Relaxed crystal structures

LuGa (Cmcm), relaxed in r2SCAN:
{"group": "Cmcm", "cell": {"a": 4.206, "b": 10.52, "c": 3.975}, "sites": [["Lu", "4c", 0, 0.1391, 0.25], ["Ga", "4c", 0, 0.4226, 0.25]]}

LuGa2 (Imma), relaxed in r2SCAN:
{"group": "Imma", "cell": {"a": 4.138, "b": 6.808, "c": 8.071}, "sites": [["Lu", "4e", 0, 0.25, 0.563], ["Ga", "8h", 0, 0.0511, 0.1592]]}

ScGa3 (Pm-3m), relaxed in PBEsol:
{"group": "Pm-3m", "cell": {"a": 4.047}, "sites": [["Sc", "1a", 0, 0, 0], ["Ga", "3c", 0, 0.5, 0.5]]}

ScGa2 (Cmmm), relaxed in r2SCAN:
{"group": "Cmmm", "cell": {"a": 12.605, "b": 4.082, "c": 4.118}, "sites": [["Sc", "4g", 0.3473, 0, 0], ["Ga", "4h", 0.1772, 0, 0.5], ["Ga", "2c", 0.5, 0, 0.5], ["Ga", "2a", 0, 0, 0]]}

Sc5Ga13 (Cmmm), relaxed in r2SCAN:
{"group": "Cmmm", "cell": {"a": 37.27, "b": 4.063, "c": 4.075}, "sites": [["Sc", "2a", 0, 0, 0], ["Sc", "4g", 0.1096, 0, 0], ["Sc", "4g", 0.2166, 0, 0], ["Ga", "2c", 0.5, 0, 0.5], ["Ga", "4g", 0.4451, 0, 0], ["Ga", "4h", 0.0551, 0, 0.5], ["Ga", "4h", 0.3901, 0, 0.5], ["Ga", "4g", 0.3356, 0, 0], ["Ga", "4h", 0.1652, 0, 0.5], ["Ga", "4h", 0.2747, 0, 0.5]]}

ScGa4 (Imma), relaxed in r2SCAN:
{"group": "Imma", "cell": {"a": 4.291, "b": 5.953, "c": 13.425}, "sites": [["Sc", "4e", 0, 0.25, 0.1069], ["Ga", "4e", 0, 0.25, 0.8941], ["Ga", "4b", 0, 0, 0.5], ["Ga", "8h", 0, 0.9775, 0.3019]]}

MgTiGa6 (Fm-3m), relaxed in r2SCAN:
{"group": "Fm-3m", "cell": {"a": 8.054}, "sites": [["Ti", "4a", 0, 0, 0], ["Mg", "4b", 0.5, 0.5, 0.5], ["Ga", "24d", 0, 0.25, 0.25]]}

TiGa3 (Pm-3m), relaxed in r2SCAN:
{"group": "Pm-3m", "cell": {"a": 3.951}, "sites": [["Ti", "1a", 0, 0, 0], ["Ga", "3c", 0, 0.5, 0.5]]}

Sc2TlGa5 (Cmmm), relaxed in r2SCAN:
{"group": "Cmmm", "cell": {"a": 8.464, "b": 8.289, "c": 4.176}, "sites": [["Tl", "2a", 0, 0, 0], ["Ga", "2b", 0.5, 0, 0], ["Ga", "4e", 0.25, 0.25, 0], ["Sc", "4h", 0.2608, 0, 0.5], ["Ga", "4j", 0, 0.2569, 0.5]]}

ScGa3 (Pmmn), relaxed in r2SCAN:
{"group": "Pmmn", "origin": 1, "cell": {"a": 5.609, "b": 4.5, "c": 5.495}, "sites": [["Sc", "2a", 0, 0, 0.6191], ["Ga", "2b", 0, 0.5, 0.284], ["Ga", "4f", 0.2456, 0, 0.1445]]}

AcGa4 (I4/mmm), relaxed in r2SCAN:
{"group": "I4/mmm", "cell": {"a": 4.614, "c": 10.116}, "sites": [["Ac", "2a", 0, 0, 0], ["Ga", "4d", 0, 0.5, 0.25], ["Ga", "4e", 0, 0, 0.3754]]}

Sc4Ga13 (Cmmm), relaxed in r2SCAN:
{"group": "Cmmm", "cell": {"a": 11.724, "b": 8.78, "c": 5.794}, "sites": [["Sc", "4j", 0, 0.2211, 0.5], ["Sc", "4e", 0.25, 0.25, 0], ["Ga", "2a", 0, 0, 0], ["Ga", "8o", 0.1606, 0, 0.2799], ["Ga", "8o", 0.3816, 0, 0.2707], ["Ga", "4i", 0, 0.3086, 0], ["Ga", "4f", 0.25, 0.25, 0.5]]}
